Relaxed structures: RbGeO

In RbGeO, every Rb atom was replaced by Na, K or Cs. Each began in the structure of RbGeO, and the atoms and the lattice relaxed within its symmetry.

NaGeO (I4/mmm), unstable to distortion according to a learned potential, relaxed in PBEsol (VASP):
{"group": "I4/mmm", "cell": {"a": 3.195, "c": 19.053}, "sites": [["Ge", "4e", 0, 0, 0.4181], ["Na", "4e", 0, 0, 0.1974], ["O", "4e", 0, 0, 0.3241]]}

KGeO (I4/mmm), unstable to distortion according to a learned potential, relaxed in PBEsol (VASP):
{"group": "I4/mmm", "cell": {"a": 3.702, "c": 19.292}, "sites": [["Ge", "4e", 0, 0, 0.4259], ["K", "4e", 0, 0, 0.189], ["O", "4e", 0, 0, 0.3338]]}

CsGeO (I4/mmm), unstable to distortion according to a learned potential, relaxed in PBEsol (VASP):
{"group": "I4/mmm", "cell": {"a": 4.293, "c": 19.554}, "sites": [["Cs", "4e", 0, 0, 0.181], ["Ge", "4e", 0, 0, 0.428], ["O", "4e", 0, 0, 0.3381]]}

KGeO (I4/mmm), held on the lattice of RbGeO, relaxed in r2SCAN (VASP):
{"group": "I4/mmm", "cell": {"a": 4.065, "c": 19.272}, "sites": [["Ge", "4e", 0, 0, 0.4234], ["K", "4e", 0, 0, 0.1848], ["O", "4e", 0, 0, 0.3316]]}

KGeO (I4/mmm), held on the lattice of RbGeO, relaxed in PBEsol (VASP):
{"group": "I4/mmm", "cell": {"a": 4.013, "c": 19.166}, "sites": [["Ge", "4e", 0, 0, 0.4252], ["K", "4e", 0, 0, 0.1842], ["O", "4e", 0, 0, 0.3326]]}
